Relaxed structures from a DFT study of the reaction CoCl* + H* → Co* + HCl* on Si-terminated CoSi2(111) precovered with 8.1 Cl per nm²

They can include metastable forms and reference structures, such as a clean host or a free molecule. Learned potentials proposed many of the starting structures, and made any amorphous part.

A slab (Cl9Co36Si72), relaxed in rev-vdW-DF2 with the first 54 atoms held:
117
Lattice="11.3475 0 0 -5.6737 9.8272 0 0 0 27.5" pbc="T T F"
Si 0 2.184 6
Si 3.783 2.184 6
Si 7.565 2.184 6
Si -1.891 5.46 6
Si 1.891 5.46 6
Si 5.674 5.46 6
Si -3.782 8.735 6
Si 0 8.735 6
Si 3.783 8.735 6
Co 1.891 1.092 6.772
Co 5.674 1.092 6.772
Co 9.456 1.092 6.772
Co 0 4.368 6.772
Co 3.783 4.368 6.772
Co 7.565 4.368 6.772
Co -1.891 7.643 6.772
Co 1.891 7.643 6.772
Co 5.674 7.643 6.772
Si 0 0 7.544
Si 3.783 0 7.544
Si 7.565 0 7.544
Si -1.891 3.276 7.544
Si 1.891 3.276 7.544
Si 5.674 3.276 7.544
Si -3.783 6.552 7.544
Si 0 6.552 7.544
Si 3.783 6.552 7.544
Si 1.891 1.092 9.088
Si 5.674 1.092 9.088
Si 9.456 1.092 9.088
Si 0 4.368 9.088
Si 3.783 4.368 9.088
Si 7.565 4.368 9.088
Si -1.891 7.643 9.088
Si 1.891 7.643 9.088
Si 5.674 7.643 9.088
Co 0 0 9.861
Co 3.783 0 9.861
Co 7.565 0 9.861
Co -1.891 3.276 9.861
Co 1.891 3.276 9.861
Co 5.674 3.276 9.861
Co -3.783 6.552 9.861
Co 0 6.552 9.861
Co 3.783 6.552 9.861
Si 0 2.184 10.633
Si 3.783 2.184 10.633
Si 7.565 2.184 10.633
Si -1.891 5.46 10.633
Si 1.891 5.46 10.633
Si 5.674 5.46 10.633
Si -3.782 8.735 10.633
Si 0 8.735 10.633
Si 3.783 8.735 10.633
Si -1.874 3.265 12.165
Si 1.909 3.265 12.164
Si 5.692 3.265 12.165
Si -3.765 6.541 12.165
Si 0.017 6.542 12.164
Si 3.801 6.541 12.164
Si -5.656 9.817 12.165
Si -1.874 9.817 12.165
Si 1.909 9.817 12.165
Co 0.014 2.176 12.978
Co 3.796 2.176 12.978
Co 7.579 2.176 12.98
Co -1.877 5.452 12.978
Co 1.905 5.452 12.976
Co 5.688 5.452 12.978
Co -3.769 8.727 12.978
Co 0.014 8.727 12.978
Co 3.797 8.727 12.978
Si 1.901 1.087 13.633
Si 5.683 1.086 13.633
Si 9.466 1.087 13.632
Si 0.01 4.362 13.63
Si 3.792 4.362 13.631
Si 7.574 4.363 13.633
Si -1.882 7.638 13.633
Si 1.901 7.638 13.63
Si 5.683 7.638 13.633
Si 0.015 2.175 15.317
Si 3.797 2.176 15.317
Si 7.58 2.175 15.319
Si -1.876 5.451 15.318
Si 1.906 5.452 15.315
Si 5.688 5.451 15.317
Si -3.767 8.727 15.317
Si 0.015 8.727 15.318
Si 3.798 8.727 15.317
Co 1.904 1.085 15.88
Co 5.686 1.085 15.881
Co 9.469 1.085 15.88
Co 0.013 4.361 15.877
Co 3.794 4.361 15.878
Co 7.577 4.361 15.881
Co -1.878 7.636 15.88
Co 1.904 7.636 15.877
Co 5.686 7.637 15.88
Si -1.883 3.272 16.648
Si 1.898 3.273 16.647
Si 5.68 3.273 16.648
Si -3.775 6.548 16.647
Si 0.009 6.547 16.647
Si 3.789 6.548 16.647
Si -5.667 9.824 16.648
Si -1.884 9.823 16.647
Si 1.899 9.823 16.648
Cl -1.878 3.27 18.721
Cl 1.904 3.268 18.721
Cl 5.686 3.269 18.721
Cl -3.768 6.546 18.721
Cl 0.016 6.543 18.72
Cl 3.796 6.545 18.721
Cl -5.662 9.821 18.721
Cl -1.879 9.818 18.721
Cl 1.904 9.82 18.721
